Relaxed surfaces of ZrMg3Li2Ca6S12 (C2)

Miller indices refer to the conventional cell with roughly a = 6.8 Å, b = 11.7 Å, c = 13.5 Å, beta = 109.4°. A slab's termination, or an adsorbate's site, needn't be the most stable one. Unless it was free, the lattice is the bulk crystal's, which may come from another functional.

A (131) slab (24 Ca, 8 Li, 12 Mg, 48 S and 4 Zr atoms), relaxed in r2SCAN+rVV10 with the first 40 atoms held:
96
Lattice="11.8465 0 0 -1.5989 14.3442 0 0 0 26.8083" pbc="T T F"
Ca 4.354 11.746 11.128
Ca 8.3 12.062 11.07
Mg 9.863 7.673 11.341
S -1.48 13.946 11.298
S 6.12 13.887 11.325
S 2.469 14.017 11.507
Zr 5.949 1.392 11.828
Li 5.791 7.952 11.802
Mg 1.981 1.406 11.86
S 4.001 3.098 12.171
Mg 0.536 9.385 12.159
S 7.759 3.162 12.262
S 0.201 3.263 12.379
Ca 2.005 5.376 12.517
Li 8.033 9.48 12.527
Ca 9.845 4.922 12.619
Ca 5.888 5.109 12.682
S 7.938 7.118 12.823
S -0.115 7.226 12.995
S 4.031 7.115 13.075
S 0.533 11.316 13.733
S 8.212 11.446 13.761
S 4.386 11.388 13.959
Ca 6.45 13.566 14.054
Ca 10.289 13.148 14.239
Ca 2.389 13.464 14.182
S 1.807 0.944 14.436
S 6.054 1.003 14.409
Mg 3.952 9.075 14.453
S 10.004 1.074 14.618
Zr 0.038 2.794 14.94
Li -0.12 9.353 14.914
Mg 7.916 2.808 14.971
S 9.936 4.5 15.282
Mg 6.471 10.786 15.27
S 1.848 4.564 15.374
S 6.137 4.665 15.49
Ca 7.94 6.778 15.628
Li 2.122 10.882 15.639
Ca 3.934 6.323 15.731
S 8.177 8.702 7.494
S 4.339 8.795 7.629
Li 10.017 7.329 7.656
S 0.381 8.546 7.806
Ca 6.335 10.753 7.908
Ca 2.413 10.875 7.873
Ca 10.2 10.405 8.173
S 0.056 12.616 8.182
S 4.466 12.615 8.346
S 8.35 12.723 8.375
S 9.972 1.801 8.731
Mg 6.31 7.856 8.819
Zr 0.024 0.065 8.921
Mg 6.219 14.322 8.899
Mg 2.563 7.934 8.97
S 1.849 1.778 9.201
S 6.101 1.877 9.335
Li 0.135 6.838 9.338
Ca 4.015 3.721 9.469
Ca 7.965 3.817 9.539
Ca 0 3.674 9.613
S 2.033 5.637 9.73
S 9.983 5.756 9.794
S 5.957 5.71 9.884
S 6.46 9.897 10.635
S 2.284 9.965 10.582
Ca 0.557 12.144 10.875
S 10.276 10.02 10.955
Ca -0.012 6.504 15.888
S 2.068 8.544 15.976
S 5.848 8.555 15.964
S 10.019 8.499 16.299
S 6.318 12.846 16.904
S 2.307 12.826 17.04
S 10.185 12.875 17.136
Ca 5.868 0.435 17.161
Ca 2.026 0.458 17.22
Ca 9.902 0.639 17.282
S 0.173 2.379 17.446
S 7.733 2.354 17.613
Mg 10.281 10.482 17.774
Mg 2.011 4.179 17.874
Zr 6.03 4.185 17.855
Li 8.167 12.006 17.947
S 4.065 2.453 18.008
S 4.124 5.856 18.431
S 7.699 5.937 18.498
S 0.329 5.908 18.581
Li 5.813 11.158 18.649
Ca 5.994 8.107 18.694
Mg 2.105 11.09 18.714
Ca 2.133 7.898 18.767
Ca 10.014 7.601 18.926
S 8.082 9.956 18.962
S 0.174 9.809 19.298
S 4.012 9.871 19.413

A (20-5) slab (30 Ca, 10 Li, 15 Mg, 60 S and 5 Zr atoms), relaxed in r2SCAN+rVV10 with the first 64 atoms held:
120
Lattice="11.8101 0 0 5.9051 17.8457 0 0 0 29.6182" pbc="T T F"
Ca 3.904 7.048 11.939
S 13.776 9.144 11.973
Mg 11.937 1.311 12.073
Ca 11.898 7.114 12.081
Li 3.539 1.249 12.234
S 9.989 9.016 12.206
S 5.862 8.925 12.272
Mg 3.925 10.858 12.3
Zr 11.838 10.858 12.3
S 5.862 12.791 12.328
Li 9.444 2.622 12.366
S 9.989 12.7 12.395
Mg 6.032 2.56 12.527
Ca 11.898 14.603 12.519
S 13.776 12.572 12.628
Ca 15.714 14.668 12.662
Ca 7.909 14.872 12.901
S 13.763 16.585 13.048
S 5.815 16.809 13.005
S 10.004 16.765 13.011
S 4.099 2.622 14.098
S 11.72 2.579 14.105
S 7.858 2.803 14.061
Ca 2.004 4.515 14.209
Ca 9.809 4.719 14.447
S 7.871 6.815 14.481
Ca 5.993 4.785 14.59
Mg 11.937 16.827 14.582
S 4.083 6.687 14.714
Li 15.349 16.766 14.743
S 11.767 6.596 14.781
Zr 5.932 8.529 14.809
Mg 9.83 8.529 14.809
S 11.767 10.462 14.837
Li 3.539 0.292 14.875
S 4.083 10.371 14.904
Mg 0.127 0.231 15.036
Ca 5.993 12.273 15.028
S 7.871 10.243 15.137
Ca 9.809 12.339 15.171
Ca 13.814 12.543 15.409
S 15.909 14.436 15.52
S 11.72 14.479 15.514
S 7.858 14.255 15.557
S 5.815 0.249 16.613
S 10.004 0.293 16.607
S 1.953 0.473 16.57
Ca 7.909 2.186 16.717
Ca 3.904 2.39 16.956
S 1.966 4.485 16.99
Ca 11.898 2.455 17.099
Mg 6.032 14.498 17.091
S 9.989 4.358 17.223
S 5.862 4.267 17.29
Mg 3.925 6.2 17.318
Zr 11.838 6.2 17.318
S 5.862 8.133 17.346
Li 9.444 14.436 17.252
S 9.989 8.042 17.412
Li 15.349 15.809 17.384
Ca 11.898 9.944 17.537
Mg 11.937 15.747 17.545
S 13.776 7.914 17.646
Ca 3.904 10.01 17.68
S 7.827 7.39 9.053
S 4.031 7.521 9.122
S 11.797 7.365 9.173
S 7.844 11.598 9.193
Ca 13.779 9.325 9.28
Mg 5.866 6.133 9.41
Ca 9.801 9.264 9.424
Ca 6.027 9.435 9.485
S 4.129 11.349 9.682
S 11.684 11.207 9.779
S 16.006 14.954 9.844
S 11.666 15.114 9.842
Zr 5.895 13.088 9.942
Mg 9.919 13.168 9.939
Li 8.779 3.276 10.048
Mg 11.868 5.147 9.979
S 7.842 14.945 10.04
Ca 5.938 16.952 10.064
Ca 9.828 17.007 10.224
Ca 13.601 17.195 10.406
S 1.936 1.184 10.481
S 9.914 1.205 10.503
S 5.678 1.339 10.519
Li 3.323 3.275 10.552
S 9.942 4.881 11.481
S 1.941 5.035 11.489
S 5.9 4.963 11.53
Ca 8.001 6.954 11.763
Ca 8.001 10.104 17.856
S 13.751 12.023 18.129
S 5.9 12.095 18.088
S 9.942 12.176 18.137
Li 15.133 13.783 19.067
S 5.678 15.719 19.1
S 9.914 15.853 19.115
S 13.746 15.874 19.137
Ca 7.696 17.709 19.212
Ca 9.828 0.051 19.395
Ca 5.938 0.106 19.554
S 7.842 2.113 19.578
Mg 11.868 11.911 19.639
Li 8.779 13.782 19.57
Mg 9.919 3.89 19.679
Zr 5.895 3.97 19.676
S 11.666 1.944 19.776
S 4.196 2.104 19.774
S 11.684 5.851 19.839
S 4.129 5.709 19.936
Ca 6.027 7.623 20.133
Ca 9.801 7.794 20.195
Mg 5.866 10.925 20.208
Ca 13.779 7.733 20.338
S 7.844 5.46 20.425
S 11.797 9.693 20.445
S 4.031 9.537 20.496
S 7.827 9.668 20.565

A (011) slab (18 Ca, 6 Li, 9 Mg, 36 S and 3 Zr atoms), relaxed in r2SCAN+rVV10 with the first 24 atoms held:
72
Lattice="6.8465 0 0 -1.8723 17.6215 0 0 0 27.3549" pbc="T T F"
S 4.865 13.238 11.893
S 6.269 4.654 12.034
Ca -0.776 10.62 12.103
Ca 0.455 2.152 12.413
S 0.625 8.164 12.496
Mg 2.585 14.19 12.46
S -0.397 17.229 12.744
Zr 1.551 5.767 12.944
S 1.476 12.067 13.148
Mg -1.355 15.099 13.281
S 2.735 3.478 13.368
Ca 3.842 0.648 13.615
Ca 2.683 9.578 13.722
S 3.68 6.785 13.959
S 3.211 15.76 14.17
Mg 4.974 4.421 14.434
Li -0.678 12.567 14.353
S 5.049 10.55 14.669
Ca -0.836 7.955 14.838
S 5.9 2.011 14.896
Li 1.908 13.38 15.088
S 0.367 5.578 15.264
Ca -1.357 17.324 15.343
S -0.246 14.63 15.462
S 1.805 17.162 7.524
S 2.903 8.643 7.685
Ca 2.991 14.641 7.803
S 4.12 12.068 8.135
S 4.915 3.773 8.212
Ca 3.955 6.246 8.163
Mg 1.53 0.041 8.369
Mg 4.121 1.593 8.689
S -0.608 7.501 8.712
Zr 4.817 9.637 8.789
S 5.017 15.924 8.907
Ca 0.308 4.641 9.407
S 0.26 10.743 9.544
Ca -0.748 13.437 9.515
S 1.722 2.144 9.557
Mg 1.46 8.374 9.911
Li 2.476 16.673 9.911
S 1.7 14.467 10.183
S 2.449 5.976 10.45
Ca 2.581 11.88 10.477
Ca 3.892 3.647 10.921
Li 5.017 17.185 10.897
S 5.029 1.051 11.001
S 3.792 9.481 10.994
S 1.386 9.306 16.163
S 2.864 0.684 16.284
Ca 2.666 6.789 16.612
S 4.048 4.248 16.898
Mg -0.853 10.159 16.887
Ca 1.977 15.825 16.896
S 2.934 13.241 17.256
Zr 4.961 1.848 17.479
S 4.908 8.11 17.646
Mg 2.084 10.982 17.756
S 4.305 17.119 17.763
Ca 6.238 5.6 17.938
Ca -1.467 14.347 17.854
S 0.146 2.827 18.504
S -0.323 11.856 18.477
Mg 1.659 0.432 18.555
Ca 2.46 3.952 19.137
S 1.646 6.466 19.126
S 0.498 15.664 19.228
Li 2.925 8.414 19.409
S 3.648 1.606 19.537
Li 5.073 10.513 19.728
Ca 1.658 13.262 19.714
S 2.824 10.726 20.034
